Relaxed structures: I-42d AgInS2(101) on I-42d CuInSe2(101)

1 cell of AgInS2(101) on 1 of CuInSe2(101), with [010] along [010]; the film is strained by +2.4% and −1.6% in the plane and −0.2% along its normal. The learned potential PET-MAD placed the film on the substrate, for up to three pairs of terminations. DFT then relaxed up to 6 Å on each side of the interface, with the rest of the substrate held and the rest of the film rigid, and the same atoms of each slab alone.

The interface (10 Ag, 10 Cu, 20 In, 20 S and 20 Se atoms), relaxed in r2SCAN+rVV10:
80
Lattice="5.7861 0 0 2.893 6.4874 0 0 0 64" pbc="T T F"
Se 7.171 5.8 6.665
Se 4.601 3.359 7.834
In 3.33 1.174 8.041
In 2.916 5.156 8.608
Se 1.32 0.78 9.569
Cu 5.642 2.715 9.891
Se 7.078 4.567 10.603
Cu 2.911 0.029 11.232
Se 4.328 1.921 11.76
In 2.893 3.944 12.555
Se 4.514 5.888 13.202
In 5.786 1.345 13.849
Se 7.233 3.368 14.653
Cu 5.786 5.234 15.144
Se 4.165 0.691 15.791
Cu 2.893 2.635 16.439
Se 4.34 4.502 16.93
In 5.786 0.037 17.733
Se 1.621 1.981 18.381
In 5.786 3.926 19.028
Se 7.233 5.948 19.832
Cu 2.893 1.327 20.323
Se 4.165 3.271 20.97
Cu 2.893 5.216 21.617
Se 1.446 0.595 22.108
In 5.786 2.617 22.912
Se 7.407 4.561 23.56
In 2.893 0.018 24.207
Se 4.34 2.041 25.011
Cu 2.893 3.907 25.502
Se 4.165 5.852 26.149
Cu 5.776 1.298 26.802
Se 1.441 3.165 27.27
In 5.78 5.183 28.082
Se 4.518 0.621 28.743
In 2.893 2.574 29.353
Se 4.349 4.583 30.177
Cu 8.595 6.379 30.731
Se 1.257 1.87 31.266
Cu 5.858 3.881 31.98
S 7.241 5.655 32.416
In 2.967 1.158 33.088
S 4.423 3.13 33.62
In 2.985 5.039 34.308
S 1.538 0.447 34.988
Ag 5.861 2.429 35.584
S 7.377 4.377 36.25
Ag 5.942 6.332 36.959
S 4.42 1.879 37.611
In 2.978 3.796 38.218
S 4.352 5.757 38.861
In 5.871 1.23 39.504
S 1.514 3.165 40.109
Ag 5.899 5.168 40.803
S 4.46 0.664 41.458
Ag 3.007 2.649 42.112
S 4.407 4.651 42.808
In 0.085 0.099 43.413
S 1.46 2.06 44.055
In 5.871 4.02 44.698
S 7.3 5.955 45.303
Ag 3.006 1.471 45.998
S 4.46 3.454 46.652
Ag 3.007 5.439 47.306
S 1.514 0.954 48.002
In 5.871 2.889 48.607
S 7.245 4.85 49.249
In 2.978 0.323 49.892
S 4.407 2.258 50.498
Ag 3.006 4.261 51.192
S 4.46 6.245 51.847
Ag 5.9 1.742 52.501
S 7.321 3.718 53.206
In 5.861 5.622 53.781
S 4.298 1.138 54.403
In 2.894 3.058 55.202
S 4.261 5.142 55.636
Ag 6.166 1.067 55.996
Ag 5.955 3.903 56.731
S 1.911 2.436 57.342

The strained slab of I-42d AgInS2(101) alone (10 Ag, 10 In and 20 S atoms), relaxed in r2SCAN+rVV10:
40
Lattice="5.7861 0 0 2.893 6.4874 0 0 0 38.4" pbc="T T F"
S 7.174 5.668 6.795
S 4.392 3.151 7.687
In 3.338 0.996 8.009
In 2.967 4.979 8.506
S 1.345 0.518 9.32
Ag 5.653 2.599 9.791
S 7.376 4.367 10.514
Ag 5.902 6.32 11.138
S 4.388 1.864 11.879
In 2.967 3.797 12.481
S 4.342 5.757 13.123
In 5.86 1.23 13.767
S 1.503 3.166 14.372
Ag 5.888 5.169 15.066
S 4.45 0.665 15.721
Ag 2.996 2.649 16.375
S 4.396 4.652 17.07
In 0.074 0.099 17.675
S 1.449 2.06 18.317
In 5.86 4.021 18.961
S 7.289 5.956 19.566
Ag 2.995 1.471 20.261
S 4.45 3.455 20.915
Ag 2.996 5.44 21.569
S 1.503 0.955 22.265
In 5.86 2.89 22.869
S 7.235 4.85 23.512
In 2.967 0.323 24.155
S 4.396 2.259 24.76
Ag 2.995 4.262 25.455
S 4.45 6.245 26.109
Ag 5.889 1.742 26.763
S 7.31 3.718 27.469
In 5.85 5.623 28.044
S 4.287 1.139 28.666
In 2.884 3.058 29.465
S 4.25 5.143 29.898
Ag 6.156 1.067 30.259
Ag 5.944 3.903 30.993
S 1.9 2.437 31.605

The interface (10 Ag, 10 Cu, 20 In, 20 S and 20 Se atoms), relaxed in r2SCAN+rVV10:
80
Lattice="5.7861 0 0 2.893 6.4874 0 0 0 64" pbc="T T F"
Se 1.609 2.059 6.503
Cu 5.787 0.679 7.277
Cu 6.081 3.376 7.871
Se 7.09 5.729 8.05
In 2.775 1.387 8.695
Se 4.431 3.284 9.509
In 2.871 5.309 10.098
Se 1.455 0.802 10.901
Cu 5.786 2.654 11.393
Se 7.058 4.598 12.04
Cu 2.893 0.055 12.687
Se 4.34 1.922 13.178
In 2.893 3.944 13.982
Se 4.514 5.888 14.63
In 5.786 1.345 15.277
Se 7.233 3.368 16.081
Cu 5.786 5.234 16.572
Se 4.165 0.691 17.219
Cu 2.893 2.635 17.866
Se 4.34 4.502 18.357
In 5.786 0.037 19.161
Se 1.621 1.981 19.808
In 5.786 3.926 20.456
Se 7.233 5.948 21.259
Cu 2.893 1.327 21.75
Se 4.165 3.271 22.398
Cu 2.893 5.216 23.045
Se 1.446 0.595 23.536
In 5.786 2.617 24.34
Se 7.407 4.561 24.987
In 2.893 0.018 25.634
Se 4.34 2.036 26.434
Cu 2.894 3.9 26.928
Se 4.162 5.848 27.571
Cu 5.713 1.269 28.257
Se 1.425 3.14 28.687
In 5.846 5.227 29.463
Se 4.569 0.6 30.238
In 2.924 2.512 30.715
Se 4.218 4.669 31.465
S 1.438 1.835 32.651
In 5.872 3.843 33.332
S 7.321 5.781 33.708
In 3.036 1.152 34.496
S 4.417 3.098 35.179
Ag 2.91 5.106 35.686
S 1.594 0.525 36.406
Ag 5.967 2.492 37.124
S 7.331 4.529 37.766
In 5.881 6.438 38.375
S 4.362 1.911 39.017
In 2.988 3.872 39.661
S 4.416 5.807 40.266
Ag 5.908 1.322 40.96
S 1.577 3.306 41.615
Ag 5.91 5.291 42.269
S 4.417 0.806 42.964
In 2.988 2.741 43.569
S 4.362 4.701 44.211
In 0.095 0.174 44.855
S 1.523 2.11 45.46
Ag 5.908 4.113 46.154
S 7.363 6.096 46.809
Ag 3.016 1.593 47.463
S 4.416 3.596 48.158
In 2.988 5.531 48.763
S 1.469 1.004 49.406
In 5.881 2.965 50.049
S 7.309 4.9 50.654
Ag 3.015 0.415 51.349
S 4.47 2.399 52.003
Ag 3.016 4.384 52.657
S 4.438 6.359 53.363
In 5.87 1.777 53.938
S 7.201 3.78 54.56
In 5.797 5.7 55.359
S 4.271 1.296 55.792
Ag 3.283 3.708 56.153
Ag 0.179 0.057 56.887
S 4.814 5.078 57.499

The interface (10 Ag, 10 Cu, 20 In, 20 S and 20 Se atoms), relaxed in r2SCAN+rVV10:
80
Lattice="5.7861 0 0 2.893 6.4874 0 0 0 64" pbc="T T F"
Se 1.609 2.059 6.551
Cu 5.787 0.679 7.324
Cu 6.081 3.376 7.919
Se 7.09 5.729 8.098
In 2.775 1.387 8.742
Se 4.431 3.284 9.557
In 2.871 5.309 10.146
Se 1.455 0.802 10.948
Cu 5.786 2.654 11.441
Se 7.058 4.598 12.088
Cu 2.893 0.055 12.735
Se 4.34 1.922 13.226
In 2.893 3.944 14.03
Se 4.514 5.888 14.677
In 5.786 1.345 15.325
Se 7.233 3.368 16.128
Cu 5.786 5.234 16.619
Se 4.165 0.691 17.267
Cu 2.893 2.635 17.914
Se 4.34 4.502 18.405
In 5.786 0.037 19.209
Se 1.621 1.981 19.856
In 5.786 3.926 20.503
Se 7.233 5.948 21.307
Cu 2.893 1.327 21.798
Se 4.165 3.271 22.446
Cu 2.893 5.216 23.093
Se 1.446 0.595 23.584
In 5.786 2.617 24.388
Se 7.407 4.561 25.035
In 2.893 0.018 25.682
Se 4.335 2.047 26.475
Cu 2.875 3.894 26.983
Se 4.149 5.844 27.603
Cu 5.804 1.319 28.233
Se 1.453 3.169 28.79
In 5.772 5.195 29.533
Se 4.461 0.681 30.129
In 2.909 2.613 30.889
Se 4.426 4.562 31.64
Ag 5.774 0.098 32.319
S 1.567 2.009 32.901
Ag 6.001 3.964 33.713
S 7.277 6.049 34.338
In 2.945 1.5 34.887
S 4.319 3.451 35.552
In 2.968 5.42 36.215
S 1.505 0.864 36.8
Ag 5.86 2.844 37.483
S 7.334 4.811 38.149
Ag 2.988 0.309 38.803
S 4.388 2.311 39.498
In 2.959 4.246 40.103
S 4.333 6.207 40.745
In 5.852 1.68 41.389
S 7.28 3.615 41.994
Ag 5.879 5.618 42.688
S 4.441 1.114 43.343
Ag 2.988 3.099 43.997
S 4.388 5.101 44.692
In 5.852 0.549 45.297
S 1.44 2.51 45.94
In 5.852 4.47 46.583
S 7.28 6.405 47.188
Ag 2.986 1.921 47.883
S 4.441 3.904 48.537
Ag 2.988 5.889 49.191
S 1.495 1.404 49.887
In 5.852 3.339 50.492
S 7.226 5.3 51.134
In 2.959 0.773 51.777
S 4.387 2.708 52.382
Ag 3.006 4.738 53.115
S 1.584 0.205 53.746
Ag 5.649 1.976 54.473
S 7.129 4.054 54.937
In 5.856 6.079 55.752
In 3.334 3.576 56.251
S 4.386 1.42 56.575
S 4.278 5.389 57.465

The strained slab of I-42d AgInS2(101) alone (10 Ag, 10 In and 20 S atoms), relaxed in r2SCAN+rVV10:
40
Lattice="5.7861 0 0 2.893 6.4874 0 0 0 38.4" pbc="T T F"
S 1.884 2.148 6.793
Ag 5.926 0.689 7.406
Ag 6.143 3.523 8.139
S 7.125 5.936 8.501
In 2.863 1.531 8.936
S 4.267 3.453 9.729
In 2.94 5.457 10.357
S 1.507 0.873 10.933
Ag 5.867 2.851 11.627
S 7.326 4.829 12.291
Ag 2.98 0.326 12.945
S 4.38 2.329 13.64
In 2.951 4.264 14.245
S 4.325 6.224 14.887
In 5.844 1.698 15.531
S 7.272 3.633 16.136
Ag 5.871 5.636 16.83
S 4.433 1.132 17.485
Ag 2.98 3.117 18.139
S 4.38 5.119 18.834
In 5.844 0.567 19.439
S 1.432 2.527 20.081
In 5.844 4.488 20.725
S 7.272 6.423 21.33
Ag 2.978 1.939 22.024
S 4.433 3.922 22.679
Ag 2.98 5.907 23.333
S 1.486 1.422 24.029
In 5.844 3.357 24.634
S 7.218 5.318 25.276
In 2.951 0.791 25.919
S 4.379 2.726 26.524
Ag 2.998 4.756 27.257
S 1.575 0.222 27.888
Ag 5.641 1.994 28.615
S 7.121 4.072 29.078
In 5.847 6.096 29.894
In 3.326 3.593 30.393
S 4.378 1.438 30.717
S 4.27 5.407 31.607
